Relaxed structures from a DFT study of these cases:
- a 2-atom W cluster on α-cristobalite SiO2(101) with 4.9 F per nm²
- a single W adatom on α-cristobalite SiO2(101) with 4.9 F per nm²
- a 3-atom W cluster on α-cristobalite SiO2(101) with 4.9 F per nm²
- a 4-atom W cluster on α-cristobalite SiO2(101) with 4.9 F per nm²
- a 5-atom W cluster on α-cristobalite SiO2(101) with 4.9 F per nm²
- a 6-atom W cluster on α-cristobalite SiO2(101) with 4.9 F per nm²

They can include metastable forms and reference structures, such as a clean host or a free molecule. Learned potentials proposed many of the starting structures, and made any amorphous part.

A slab (F8H8O56Si32W3), relaxed in r2SCAN+rVV10 with the first 40 atoms held:
107
Lattice="12.8567 0 0 -2.0524 12.6918 0 0 0 26.7" pbc="T T F"
H 7.08 2.814 2
H 3.353 5.987 2
H -0.375 9.16 2
H 8.755 12.333 2
H 1.73 0.184 2.474
H 10.859 3.357 2.474
H 7.132 6.53 2.474
H 3.405 9.703 2.474
O 5.86 1.102 3.332
O 2.133 4.275 3.332
O 11.262 7.448 3.332
O 7.535 10.621 3.332
Si 6.589 2.542 3.355
Si 2.862 5.715 3.355
Si -0.866 8.888 3.355
Si 8.264 12.061 3.355
Si 2.254 0.294 3.843
O 9.267 0.518 3.774
Si 11.383 3.467 3.843
O 5.539 3.691 3.774
Si 7.656 6.64 3.843
O 1.812 6.864 3.774
Si 3.929 9.813 3.843
O 10.941 10.037 3.774
O 0 2.816 3.898
O 9.129 5.989 3.898
O 5.402 9.162 3.898
O 1.675 12.335 3.898
Si 5.232 0.017 4.345
O 2.383 1.84 4.29
Si 1.505 3.19 4.345
O 11.512 5.013 4.29
Si 10.634 6.363 4.345
O 7.785 8.186 4.29
Si 6.907 9.536 4.345
O 4.058 11.359 4.29
O 7.806 2.578 4.414
O 4.078 5.75 4.414
O 0.351 8.923 4.414
O 9.48 12.096 4.414
Si 9.104 1.722 4.838
Si 5.376 4.893 4.847
Si 1.643 8.064 4.837
O 10.409 2.674 4.868
O 6.68 5.851 4.867
O 2.957 9.007 4.866
Si 10.783 11.232 4.851
O -0.78 12.201 4.863
O 1.566 3.855 5.819
O 10.686 7.013 5.824
O 6.911 10.163 5.843
O 5.263 0.61 5.85
O 8.893 1.145 6.33
O 5.199 4.309 6.342
O 1.396 7.413 6.292
O 10.625 10.594 6.323
O 0.274 2.173 7.296
Si 1.033 3.592 7.316
Si 10.169 6.782 7.33
Si 4.766 0.373 7.374
O 9.392 5.367 7.356
O 5.662 8.516 7.44
Si 6.426 9.935 7.364
O 2.084 11.609 7.536
O 3.728 1.555 7.747
O -0.007 4.749 7.742
O 3.557 6.887 7.715
Si 2.095 7.602 7.728
O 9.144 7.951 7.746
O 11.03 0.673 7.804
Si 9.579 1.354 7.777
Si 5.821 4.474 7.826
Si -1.565 10.812 7.791
O 5.416 11.112 7.83
O 7.3 3.83 7.89
O -0.091 10.199 7.897
O -1.498 12.392 8.095
Si 12.538 1.019 8.242
O 9.732 2.91 8.17
O 5.961 6.033 8.247
O 2.287 9.123 8.168
Si 8.806 4.216 8.308
Si 4.999 7.321 8.281
O 6.038 0.55 8.384
O 2.249 3.614 8.375
O 11.404 6.818 8.371
O 7.678 10.002 8.377
Si 1.331 10.637 8.64
Si 3.547 2.757 8.8
Si -0.164 5.954 8.8
Si 8.99 9.163 8.799
O 10.294 10.094 8.85
Si 5.275 12.392 8.787
O 8.64 0.61 8.853
O 4.848 3.707 8.854
O 1.173 6.86 8.853
F 0.647 12.052 9.582
F 12.566 1.527 9.734
F 8.844 4.72 9.798
F 4.82 7.807 9.783
F -0.391 5.386 10.244
F 8.753 8.584 10.24
F 3.326 2.2 10.252
F 5.147 11.924 10.324
W 2.139 9.351 10.503
W 1.196 11.199 11.528
W 3.422 10.93 11.637

A slab (F8H8O56Si32W3, net moment 2 μB), relaxed in r2SCAN+rVV10 with the first 40 atoms held:
107
Lattice="12.8567 0 0 -2.0524 12.6918 0 0 0 26.7" pbc="T T F"
H 7.08 2.814 2
H 3.353 5.987 2
H -0.375 9.16 2
H 8.755 12.333 2
H 1.73 0.184 2.474
H 10.859 3.357 2.474
H 7.132 6.53 2.474
H 3.405 9.703 2.474
O 5.86 1.102 3.332
O 2.133 4.275 3.332
O 11.262 7.448 3.332
O 7.535 10.621 3.332
Si 6.589 2.542 3.355
Si 2.862 5.715 3.355
Si -0.866 8.888 3.355
Si 8.264 12.061 3.355
Si 2.254 0.294 3.843
O 9.267 0.518 3.774
Si 11.383 3.467 3.843
O 5.539 3.691 3.774
Si 7.656 6.64 3.843
O 1.812 6.864 3.774
Si 3.929 9.813 3.843
O 10.941 10.037 3.774
O 0 2.816 3.898
O 9.129 5.989 3.898
O 5.402 9.162 3.898
O 1.675 12.335 3.898
Si 5.232 0.017 4.345
O 2.383 1.84 4.29
Si 1.505 3.19 4.345
O 11.512 5.013 4.29
Si 10.634 6.363 4.345
O 7.785 8.186 4.29
Si 6.907 9.536 4.345
O 4.058 11.359 4.29
O 7.806 2.578 4.414
O 4.078 5.75 4.414
O 0.351 8.923 4.414
O 9.48 12.096 4.414
Si 9.103 1.718 4.845
Si 1.648 8.065 4.847
Si 10.778 11.238 4.845
O 10.409 2.672 4.866
Si 5.376 4.889 4.854
O 6.68 5.844 4.865
O 2.952 9.02 4.864
O -0.775 12.193 4.865
O 5.274 0.637 5.835
O 1.52 3.821 5.833
O 10.677 7.014 5.823
O 6.942 10.184 5.826
O 8.894 1.125 6.328
O 5.189 4.294 6.349
O 1.438 7.476 6.332
O 10.57 10.65 6.331
O 9.356 5.289 7.244
O 5.549 8.502 7.234
Si 4.688 0.383 7.313
O 0.216 2.124 7.336
Si 0.949 3.562 7.319
Si 10.091 6.729 7.297
Si 6.339 9.91 7.298
O 1.853 11.663 7.323
O 3.661 1.582 7.661
O -0.085 4.726 7.728
O 9.035 7.88 7.697
O 5.324 11.097 7.704
Si 9.491 1.292 7.822
Si 5.802 4.511 7.837
Si 2.022 7.648 7.832
Si -1.708 10.804 7.833
O 10.957 0.623 7.907
O 7.264 3.847 7.944
O 3.486 6.981 7.927
O -0.239 10.145 7.929
O 9.656 2.849 8.212
O 5.907 6.08 8.162
O 2.171 9.207 8.227
O -1.558 12.358 8.248
Si 12.463 1.004 8.324
Si 8.796 4.201 8.293
Si 4.998 7.401 8.28
Si 1.272 10.535 8.32
O 5.876 0.421 8.402
O 2.175 3.613 8.374
O 11.277 6.757 8.39
O 7.528 9.893 8.389
Si 3.473 2.753 8.745
O 8.489 0.545 8.834
Si -0.263 5.925 8.8
O 1.019 6.892 8.836
Si 8.854 9.067 8.777
O 10.139 10.035 8.822
Si 5.148 12.276 8.794
O 4.8 3.698 8.853
F 8.985 4.819 9.73
F 5.091 8.056 9.702
F 12.507 1.573 9.787
F 1.332 11.104 9.783
F 3.313 2.115 10.173
F -0.463 5.326 10.231
F 8.672 8.446 10.207
F 4.953 11.662 10.219
W 5.47 3.976 11.222
W 6.843 5.675 11.859
W 4.704 5.652 12.541

A slab (F8H8O56Si32W3), relaxed in r2SCAN+rVV10 with the first 40 atoms held:
107
Lattice="12.8567 0 0 -2.0524 12.6918 0 0 0 26.7" pbc="T T F"
H 7.08 2.814 2
H 3.353 5.987 2
H -0.375 9.16 2
H 8.755 12.333 2
H 1.73 0.184 2.474
H 10.859 3.357 2.474
H 7.132 6.53 2.474
H 3.405 9.703 2.474
O 5.86 1.102 3.332
O 2.133 4.275 3.332
O 11.262 7.448 3.332
O 7.535 10.621 3.332
Si 6.589 2.542 3.355
Si 2.862 5.715 3.355
Si -0.866 8.888 3.355
Si 8.264 12.061 3.355
Si 2.254 0.294 3.843
O 9.267 0.518 3.774
Si 11.383 3.467 3.843
O 5.539 3.691 3.774
Si 7.656 6.64 3.843
O 1.812 6.864 3.774
Si 3.929 9.813 3.843
O 10.941 10.037 3.774
O 0 2.816 3.898
O 9.129 5.989 3.898
O 5.402 9.162 3.898
O 1.675 12.335 3.898
Si 5.232 0.017 4.345
O 2.383 1.84 4.29
Si 1.505 3.19 4.345
O 11.512 5.013 4.29
Si 10.634 6.363 4.345
O 7.785 8.186 4.29
Si 6.907 9.536 4.345
O 4.058 11.359 4.29
O 7.806 2.578 4.414
O 4.078 5.75 4.414
O 0.351 8.923 4.414
O 9.48 12.096 4.414
Si 9.104 1.722 4.838
Si 5.376 4.893 4.846
Si 1.643 8.064 4.837
Si 10.782 11.232 4.849
O 10.408 2.674 4.867
O 6.679 5.85 4.866
O 2.956 9.007 4.865
O -0.781 12.2 4.862
O 5.264 0.614 5.848
O 1.565 3.852 5.82
O 10.685 7.01 5.825
O 6.912 10.164 5.842
O 8.895 1.147 6.33
O 5.197 4.31 6.34
O 1.404 7.413 6.294
O 10.62 10.597 6.321
O 0.256 2.191 7.308
Si 1.031 3.601 7.318
Si 10.165 6.789 7.331
Si 4.764 0.377 7.371
O 9.386 5.377 7.366
O 5.663 8.521 7.441
Si 6.426 9.941 7.363
O 2.085 11.612 7.526
O 3.726 1.561 7.741
O 0.003 4.771 7.738
O 3.557 6.902 7.739
Si 2.095 7.616 7.733
O 9.145 7.965 7.74
O 11.024 0.675 7.816
Si 9.575 1.359 7.78
Si 5.819 4.476 7.824
Si -1.568 10.822 7.786
O 5.416 11.12 7.824
O 7.298 3.832 7.887
O -0.094 10.21 7.887
O -1.499 12.404 8.081
Si 12.533 1.025 8.247
O 9.73 2.915 8.168
O 5.961 6.035 8.241
O 2.281 9.141 8.155
Si 8.801 4.22 8.31
Si 5.007 7.328 8.29
O 6.032 0.553 8.385
O 2.247 3.617 8.377
O 11.399 6.828 8.373
O 7.677 10.011 8.377
Si 1.338 10.625 8.621
Si 3.546 2.76 8.797
Si -0.165 5.97 8.8
Si 8.99 9.174 8.796
O 10.292 10.108 8.849
Si 5.271 12.395 8.786
O 8.632 0.619 8.854
O 4.846 3.711 8.853
O 1.166 6.886 8.86
F 0.651 12.08 9.564
F 12.57 1.517 9.743
F 8.834 4.715 9.803
F 4.854 7.81 9.793
F 3.328 2.2 10.248
F -0.39 5.394 10.241
F 8.756 8.591 10.236
F 5.14 11.917 10.318
W 2.098 9.371 10.537
W 1.194 11.264 11.495
W 3.411 10.936 11.651

A slab (F8H8O56Si32W3), relaxed in r2SCAN+rVV10 with the first 40 atoms held:
107
Lattice="12.8567 0 0 -2.0524 12.6918 0 0 0 26.7" pbc="T T F"
H 7.08 2.814 2
H 3.353 5.987 2
H -0.375 9.16 2
H 8.755 12.333 2
H 1.73 0.184 2.474
H 10.859 3.357 2.474
H 7.132 6.53 2.474
H 3.405 9.703 2.474
O 5.86 1.102 3.332
O 2.133 4.275 3.332
O 11.262 7.448 3.332
O 7.535 10.621 3.332
Si 6.589 2.542 3.355
Si 2.862 5.715 3.355
Si -0.866 8.888 3.355
Si 8.264 12.061 3.355
Si 2.254 0.294 3.843
O 9.267 0.518 3.774
Si 11.383 3.467 3.843
O 5.539 3.691 3.774
Si 7.656 6.64 3.843
O 1.812 6.864 3.774
Si 3.929 9.813 3.843
O 10.941 10.037 3.774
O 0 2.816 3.898
O 9.129 5.989 3.898
O 5.402 9.162 3.898
O 1.675 12.335 3.898
Si 5.232 0.017 4.345
O 2.383 1.84 4.29
Si 1.505 3.19 4.345
O 11.512 5.013 4.29
Si 10.634 6.363 4.345
O 7.785 8.186 4.29
Si 6.907 9.536 4.345
O 4.058 11.359 4.29
O 7.806 2.578 4.414
O 4.078 5.75 4.414
O 0.351 8.923 4.414
O 9.48 12.096 4.414
Si 9.103 1.718 4.845
Si 1.648 8.065 4.847
Si 10.777 11.238 4.845
O 10.409 2.672 4.866
Si 5.376 4.89 4.853
O 6.68 5.844 4.865
O 2.952 9.02 4.865
O -0.775 12.193 4.866
O 5.275 0.638 5.834
O 1.52 3.82 5.834
O 10.675 7.011 5.824
O 6.942 10.186 5.825
O 8.894 1.123 6.328
O 1.44 7.477 6.333
O 10.57 10.647 6.33
O 5.191 4.298 6.351
O 5.569 8.487 7.228
Si 4.689 0.376 7.31
O 0.209 2.123 7.331
Si 0.945 3.561 7.317
O 9.362 5.286 7.256
Si 10.094 6.727 7.302
Si 6.343 9.904 7.296
O 1.856 11.655 7.314
O 3.657 1.571 7.662
O -0.085 4.726 7.728
O 9.039 7.879 7.703
O 5.318 11.081 7.707
Si 9.49 1.287 7.822
Si 5.806 4.507 7.838
Si 2.028 7.646 7.832
Si -1.706 10.803 7.831
O 10.956 0.617 7.907
O 7.268 3.844 7.942
O 3.494 6.985 7.921
O -0.237 10.142 7.925
O 9.655 2.842 8.216
O 5.907 6.071 8.186
O 2.173 9.205 8.231
O -1.553 12.359 8.242
Si 12.462 1.001 8.32
Si 8.797 4.197 8.304
Si 5.005 7.399 8.283
Si 1.274 10.532 8.316
O 5.876 0.413 8.401
O 2.172 3.605 8.373
O 11.285 6.763 8.388
O 7.535 9.898 8.386
Si 3.471 2.747 8.738
O 8.489 0.533 8.83
O 4.8 3.687 8.848
Si -0.259 5.926 8.8
O 1.029 6.885 8.836
Si 8.857 9.07 8.779
O 10.143 10.036 8.824
Si 5.147 12.266 8.794
F 8.984 4.811 9.739
F 5.103 8.073 9.696
F 12.512 1.569 9.784
F 1.332 11.111 9.776
F 3.317 2.116 10.173
F -0.461 5.326 10.231
F 8.669 8.456 10.211
F 4.951 11.657 10.221
W 5.381 3.933 11.223
W 6.671 5.645 11.924
W 4.471 5.655 12.431

A slab (F8H8O56Si32W3), relaxed in r2SCAN+rVV10 with the first 40 atoms held:
107
Lattice="12.8567 0 0 -2.0524 12.6918 0 0 0 26.7" pbc="T T F"
H 7.08 2.814 2
H 3.353 5.987 2
H -0.375 9.16 2
H 8.755 12.333 2
H 1.73 0.184 2.474
H 10.859 3.357 2.474
H 7.132 6.53 2.474
H 3.405 9.703 2.474
O 5.86 1.102 3.332
O 2.133 4.275 3.332
O 11.262 7.448 3.332
O 7.535 10.621 3.332
Si 6.589 2.542 3.355
Si 2.862 5.715 3.355
Si -0.866 8.888 3.355
Si 8.264 12.061 3.355
Si 2.254 0.294 3.843
O 9.267 0.518 3.774
Si 11.383 3.467 3.843
O 5.539 3.691 3.774
Si 7.656 6.64 3.843
O 1.812 6.864 3.774
Si 3.929 9.813 3.843
O 10.941 10.037 3.774
O 0 2.816 3.898
O 9.129 5.989 3.898
O 5.402 9.162 3.898
O 1.675 12.335 3.898
Si 5.232 0.017 4.345
O 2.383 1.84 4.29
Si 1.505 3.19 4.345
O 11.512 5.013 4.29
Si 10.634 6.363 4.345
O 7.785 8.186 4.29
Si 6.907 9.536 4.345
O 4.058 11.359 4.29
O 7.806 2.578 4.414
O 4.078 5.75 4.414
O 0.351 8.923 4.414
O 9.48 12.096 4.414
Si 9.103 1.719 4.848
Si 5.377 4.892 4.847
Si 1.647 8.064 4.844
Si 10.775 11.237 4.84
O 10.407 2.677 4.865
O 6.681 5.849 4.865
O 2.959 9.007 4.861
O -0.782 12.196 4.864
O 5.271 0.655 5.824
O 1.556 3.831 5.829
O 10.681 7.009 5.826
O 6.946 10.17 5.832
O 8.923 1.138 6.343
O 5.195 4.317 6.345
O 1.456 7.431 6.322
O 10.545 10.638 6.324
Si 4.75 0.424 7.341
Si 1.049 3.633 7.343
Si 10.169 6.789 7.332
O 0.232 2.249 7.415
O 9.411 5.372 7.399
Si 6.464 9.985 7.356
O 5.749 8.547 7.485
O 1.978 11.709 7.465
O -0.057 10.18 7.619
O 3.737 1.637 7.704
O 0.075 4.865 7.733
Si 2.149 7.746 7.748
O 9.158 7.98 7.744
Si -1.495 10.851 7.707
Si 9.565 1.327 7.818
Si 5.832 4.495 7.821
O 3.589 7.009 7.831
O 5.44 11.153 7.762
O 11.032 0.66 7.875
O 7.308 3.841 7.874
O 2.33 9.287 8.057
O -1.442 12.422 8.075
O 9.724 2.893 8.194
O 5.988 6.054 8.219
O 6.019 0.562 8.347
Si 12.543 1.021 8.296
Si 8.806 4.204 8.326
Si 5.074 7.37 8.344
O 7.758 10.094 8.339
O 2.272 3.675 8.39
O 11.406 6.868 8.37
Si 1.333 10.574 8.517
Si 3.568 2.802 8.796
Si -0.13 6.056 8.784
Si 9.03 9.217 8.757
Si 5.225 12.37 8.803
O 8.602 0.593 8.879
O 4.865 3.753 8.872
O 1.161 7.053 8.892
O 10.413 10.092 8.854
F 12.593 1.425 9.816
F 8.828 4.705 9.817
F 5.01 7.821 9.852
F 3.333 2.189 10.22
F -0.313 5.501 10.243
F 8.86 8.701 10.237
F 4.965 11.778 10.233
W -1.004 9.854 10.802
W 0.866 8.608 10.871
W 1.086 10.977 10.928
F 1.759 12.207 12.209

A slab (F8H8O56Si32W3), relaxed in PBEsol with the first 40 atoms held:
107
Lattice="12.8567 0 0 -2.0524 12.6918 0 0 0 26.7" pbc="T T F"
H 7.08 2.814 2
H 3.353 5.987 2
H -0.375 9.16 2
H 8.755 12.333 2
H 1.73 0.184 2.474
H 10.859 3.357 2.474
H 7.132 6.53 2.474
H 3.405 9.703 2.474
O 5.86 1.102 3.332
O 2.133 4.275 3.332
O 11.262 7.448 3.332
O 7.535 10.621 3.332
Si 6.589 2.542 3.355
Si 2.862 5.715 3.355
Si -0.866 8.888 3.355
Si 8.264 12.061 3.355
Si 2.254 0.294 3.843
O 9.267 0.518 3.774
Si 11.383 3.467 3.843
O 5.539 3.691 3.774
Si 7.656 6.64 3.843
O 1.812 6.864 3.774
Si 3.929 9.813 3.843
O 10.941 10.037 3.774
O 0 2.816 3.898
O 9.129 5.989 3.898
O 5.402 9.162 3.898
O 1.675 12.335 3.898
Si 5.232 0.017 4.345
O 2.383 1.84 4.29
Si 1.505 3.19 4.345
O 11.512 5.013 4.29
Si 10.634 6.363 4.345
O 7.785 8.186 4.29
Si 6.907 9.536 4.345
O 4.058 11.359 4.29
O 7.806 2.578 4.414
O 4.078 5.75 4.414
O 0.351 8.923 4.414
O 9.48 12.096 4.414
Si 1.647 8.064 4.848
Si 9.107 1.721 4.85
O 10.414 2.676 4.883
Si 5.38 4.893 4.859
O 6.686 5.852 4.883
O 2.963 9.01 4.882
Si 10.786 11.232 4.863
O -0.774 12.203 4.878
O 1.561 3.845 5.832
O 10.683 7 5.838
O 5.25 0.592 5.867
O 6.916 10.156 5.854
O 1.399 7.426 6.316
O 10.632 10.604 6.349
O 8.892 1.148 6.35
O 5.203 4.32 6.366
Si 1.034 3.602 7.341
Si 4.761 0.378 7.405
O 0.263 2.184 7.357
O 9.399 5.374 7.425
Si 10.178 6.79 7.359
Si 6.427 9.942 7.383
O 5.66 8.52 7.475
O 2.045 11.626 7.6
O 3.566 6.871 7.74
O 11.029 0.652 7.836
Si 9.577 1.35 7.808
O 3.728 1.578 7.769
O -0.008 4.771 7.756
Si 2.107 7.608 7.758
O 9.149 7.97 7.761
Si -1.56 10.824 7.827
O 5.409 11.124 7.83
O 7.306 3.825 7.925
Si 5.829 4.486 7.857
O -0.09 10.186 7.949
O -1.47 12.407 8.143
O 9.748 2.907 8.214
O 2.33 9.134 8.209
Si 12.531 1.02 8.301
O 5.983 6.046 8.297
Si 5 7.325 8.324
O 6.036 0.56 8.415
O 2.255 3.648 8.403
Si 8.81 4.212 8.37
O 11.418 6.854 8.401
O 7.676 10.02 8.409
Si 1.336 10.611 8.7
Si 3.55 2.778 8.834
Si -0.156 5.97 8.833
Si 8.99 9.175 8.83
Si 5.269 12.383 8.829
O 8.638 0.611 8.896
O 4.856 3.729 8.902
O 1.192 6.871 8.896
O 10.29 10.12 8.897
F 0.623 12.015 9.748
F 12.535 1.509 9.807
F 4.799 7.812 9.835
F 8.834 4.688 9.877
F 3.319 2.228 10.295
F -0.393 5.394 10.281
F 8.752 8.588 10.277
F 5.142 11.887 10.353
W 2.24 9.362 10.541
W 1.153 11.09 11.601
W 3.347 10.959 11.873

A slab (F8H8O56Si32W3), relaxed in rev-vdW-DF2 with the first 40 atoms held:
107
Lattice="12.8567 0 0 -2.0524 12.6918 0 0 0 26.7" pbc="T T F"
H 7.08 2.814 2
H 3.353 5.987 2
H -0.375 9.16 2
H 8.755 12.333 2
H 1.73 0.184 2.474
H 10.859 3.357 2.474
H 7.132 6.53 2.474
H 3.405 9.703 2.474
O 5.86 1.102 3.332
O 2.133 4.275 3.332
O 11.262 7.448 3.332
O 7.535 10.621 3.332
Si 6.589 2.542 3.355
Si 2.862 5.715 3.355
Si -0.866 8.888 3.355
Si 8.264 12.061 3.355
Si 2.254 0.294 3.843
O 9.267 0.518 3.774
Si 11.383 3.467 3.843
O 5.539 3.691 3.774
Si 7.656 6.64 3.843
O 1.812 6.864 3.774
Si 3.929 9.813 3.843
O 10.941 10.037 3.774
O 0 2.816 3.898
O 9.129 5.989 3.898
O 5.402 9.162 3.898
O 1.675 12.335 3.898
Si 5.232 0.017 4.345
O 2.383 1.84 4.29
Si 1.505 3.19 4.345
O 11.512 5.013 4.29
Si 10.634 6.363 4.345
O 7.785 8.186 4.29
Si 6.907 9.536 4.345
O 4.058 11.359 4.29
O 7.806 2.578 4.414
O 4.078 5.75 4.414
O 0.351 8.923 4.414
O 9.48 12.096 4.414
Si 9.106 1.715 4.865
O 10.415 2.676 4.894
Si 5.378 4.892 4.859
O 6.69 5.849 4.894
Si 1.647 8.059 4.86
O 2.963 9.012 4.888
Si 10.787 11.232 4.873
O -0.772 12.208 4.886
O 1.522 3.839 5.84
O 10.661 7.006 5.841
O 6.939 10.181 5.842
O 5.228 0.634 5.857
O 1.418 7.39 6.319
O 8.899 1.124 6.366
O 5.18 4.302 6.362
O 10.642 10.623 6.366
Si 0.931 3.603 7.329
Si 10.088 6.766 7.338
O 5.569 8.501 7.321
Si 6.349 9.927 7.33
Si 4.656 0.388 7.362
O 0.202 2.156 7.365
O 9.364 5.307 7.359
O 1.825 11.682 7.467
O -0.113 4.778 7.729
O 9.008 7.914 7.721
O 5.299 11.109 7.716
O 3.649 1.621 7.754
Si 5.81 4.504 7.848
Si 2.06 7.627 7.795
Si 9.522 1.285 7.864
O 3.514 6.878 7.882
Si -1.606 10.793 7.883
O 10.987 0.601 7.954
O 7.263 3.794 7.954
O 2.299 9.187 8.094
O -0.152 10.125 8.066
O -1.477 12.381 8.241
O 9.686 2.848 8.279
O 5.98 6.067 8.254
Si 4.998 7.357 8.31
O 5.904 0.509 8.419
Si 12.505 0.998 8.362
O 2.156 3.693 8.407
Si 8.782 4.185 8.365
O 11.292 6.842 8.428
O 7.536 9.963 8.433
Si 1.387 10.514 8.599
Si 3.481 2.858 8.769
Si -0.25 5.981 8.819
Si 8.872 9.117 8.814
O 10.172 10.056 8.846
Si 5.143 12.305 8.797
O 8.518 0.535 8.899
O 4.794 3.781 8.895
O 1.069 6.915 8.875
F 12.561 1.573 9.841
F 4.98 7.932 9.798
F 8.822 4.74 9.851
F 4.9 11.675 10.249
F 3.253 2.309 10.28
F -0.452 5.365 10.264
F 8.66 8.492 10.253
W 2.145 10.624 10.939
F -1.801 11.332 11.233
W 3.639 0.147 11.402
W 0.031 11.257 11.846

A slab (F8H8O56Si32W3), relaxed in PBEsol with the first 40 atoms held:
107
Lattice="12.8567 0 0 -2.0524 12.6918 0 0 0 26.7" pbc="T T F"
H 7.08 2.814 2
H 3.353 5.987 2
H -0.375 9.16 2
H 8.755 12.333 2
H 1.73 0.184 2.474
H 10.859 3.357 2.474
H 7.132 6.53 2.474
H 3.405 9.703 2.474
O 5.86 1.102 3.332
O 2.133 4.275 3.332
O 11.262 7.448 3.332
O 7.535 10.621 3.332
Si 6.589 2.542 3.355
Si 2.862 5.715 3.355
Si -0.866 8.888 3.355
Si 8.264 12.061 3.355
Si 2.254 0.294 3.843
O 9.267 0.518 3.774
Si 11.383 3.467 3.843
O 5.539 3.691 3.774
Si 7.656 6.64 3.843
O 1.812 6.864 3.774
Si 3.929 9.813 3.843
O 10.941 10.037 3.774
O 0 2.816 3.898
O 9.129 5.989 3.898
O 5.402 9.162 3.898
O 1.675 12.335 3.898
Si 5.232 0.017 4.345
O 2.383 1.84 4.29
Si 1.505 3.19 4.345
O 11.512 5.013 4.29
Si 10.634 6.363 4.345
O 7.785 8.186 4.29
Si 6.907 9.536 4.345
O 4.058 11.359 4.29
O 7.806 2.578 4.414
O 4.078 5.75 4.414
O 0.351 8.923 4.414
O 9.48 12.096 4.414
Si 9.106 1.718 4.857
O 10.415 2.674 4.883
Si 5.38 4.889 4.867
O 6.686 5.846 4.882
Si 1.652 8.064 4.859
O 2.958 9.022 4.881
Si 10.781 11.237 4.858
O -0.768 12.195 4.882
O 5.276 0.632 5.846
O 1.521 3.815 5.845
O 10.67 7.001 5.839
O 6.939 10.177 5.838
O 8.895 1.128 6.35
O 5.194 4.303 6.375
O 1.446 7.482 6.357
O 10.573 10.654 6.354
Si 4.699 0.395 7.337
Si 0.952 3.576 7.342
O 9.344 5.305 7.318
Si 10.095 6.741 7.331
O 5.568 8.503 7.3
Si 6.352 9.919 7.326
O 0.206 2.14 7.382
O 1.853 11.677 7.375
O 3.672 1.607 7.675
O -0.079 4.753 7.742
O 9.046 7.912 7.721
O 5.325 11.108 7.724
Si 9.5 1.3 7.849
O 10.963 0.611 7.938
Si 5.809 4.515 7.871
Si 2.037 7.659 7.862
Si -1.694 10.819 7.86
O 7.265 3.826 7.99
O 3.501 6.977 7.962
O -0.228 10.137 7.957
O 9.678 2.858 8.249
O 5.934 6.081 8.23
O 2.201 9.221 8.265
O -1.525 12.376 8.278
O 5.89 0.449 8.432
Si 12.466 1.009 8.374
O 2.178 3.636 8.407
Si 8.794 4.203 8.369
O 11.291 6.793 8.421
Si 5.01 7.401 8.35
O 7.549 9.94 8.419
Si 1.279 10.54 8.374
Si 3.475 2.765 8.779
Si -0.253 5.944 8.833
Si 8.868 9.095 8.815
Si 5.158 12.286 8.826
O 8.503 0.557 8.881
O 4.8 3.72 8.908
O 1.036 6.912 8.885
O 10.159 10.064 8.876
F 8.959 4.782 9.826
F 5.098 8.033 9.79
F 12.502 1.556 9.854
F 1.325 11.089 9.853
F 3.304 2.106 10.208
F -0.459 5.336 10.269
F 8.671 8.482 10.255
F 4.952 11.673 10.261
W 5.296 4.024 11.314
W 6.542 5.669 12.162
W 4.282 5.616 12.579

A slab (F8H8O56Si32W3), relaxed in rev-vdW-DF2 with the first 40 atoms held:
107
Lattice="12.8567 0 0 -2.0524 12.6918 0 0 0 26.7" pbc="T T F"
H 7.08 2.814 2
H 3.353 5.987 2
H -0.375 9.16 2
H 8.755 12.333 2
H 1.73 0.184 2.474
H 10.859 3.357 2.474
H 7.132 6.53 2.474
H 3.405 9.703 2.474
O 5.86 1.102 3.332
O 2.133 4.275 3.332
O 11.262 7.448 3.332
O 7.535 10.621 3.332
Si 6.589 2.542 3.355
Si 2.862 5.715 3.355
Si -0.866 8.888 3.355
Si 8.264 12.061 3.355
Si 2.254 0.294 3.843
O 9.267 0.518 3.774
Si 11.383 3.467 3.843
O 5.539 3.691 3.774
Si 7.656 6.64 3.843
O 1.812 6.864 3.774
Si 3.929 9.813 3.843
O 10.941 10.037 3.774
O 0 2.816 3.898
O 9.129 5.989 3.898
O 5.402 9.162 3.898
O 1.675 12.335 3.898
Si 5.232 0.017 4.345
O 2.383 1.84 4.29
Si 1.505 3.19 4.345
O 11.512 5.013 4.29
Si 10.634 6.363 4.345
O 7.785 8.186 4.29
Si 6.907 9.536 4.345
O 4.058 11.359 4.29
O 7.806 2.578 4.414
O 4.078 5.75 4.414
O 0.351 8.923 4.414
O 9.48 12.096 4.414
Si 9.105 1.714 4.864
O 10.416 2.673 4.892
Si 5.377 4.886 4.872
O 6.688 5.845 4.892
Si 1.65 8.061 4.866
O 2.96 9.021 4.891
Si 10.779 11.234 4.864
O -0.767 12.194 4.892
O 5.28 0.646 5.845
O 1.523 3.828 5.844
O 10.667 7.008 5.84
O 6.942 10.191 5.837
O 8.884 1.109 6.353
O 5.179 4.285 6.375
O 1.433 7.464 6.359
O 10.563 10.634 6.356
Si 4.686 0.387 7.329
O 0.202 2.118 7.345
Si 0.939 3.567 7.335
O 9.342 5.283 7.303
Si 10.082 6.732 7.329
O 5.582 8.47 7.261
Si 6.341 9.908 7.318
O 1.861 11.649 7.338
O 3.64 1.584 7.674
O -0.11 4.734 7.739
O 9.016 7.891 7.726
O 5.291 11.08 7.724
O 10.965 0.577 7.932
Si 9.498 1.27 7.854
Si 5.798 4.48 7.875
O 3.508 6.944 7.945
Si 2.039 7.629 7.865
O -0.223 10.106 7.947
Si -1.692 10.791 7.861
O 7.259 3.788 7.987
O 5.942 6.05 8.244
O 9.684 2.832 8.253
Si 5.02 7.378 8.326
O 2.213 9.195 8.267
O -1.514 12.355 8.274
O 5.872 0.44 8.437
Si 12.473 0.991 8.353
O 2.158 3.623 8.414
Si 8.792 4.178 8.356
O 11.276 6.786 8.428
O 7.533 9.934 8.423
Si 1.29 10.52 8.353
Si 3.456 2.745 8.787
Si -0.27 5.925 8.839
Si 8.85 9.08 8.823
Si 5.136 12.262 8.829
O 8.496 0.522 8.883
O 4.79 3.688 8.912
O 1.034 6.88 8.889
O 10.155 10.038 8.879
F 12.512 1.563 9.83
F 8.938 4.772 9.816
F 5.105 8.051 9.756
F 1.337 11.098 9.828
F 3.272 2.07 10.213
F -0.482 5.308 10.276
F 8.647 8.465 10.267
F 4.925 11.644 10.267
W 5.236 4.085 11.463
W 6.424 5.822 12.226
W 4.102 5.756 12.493
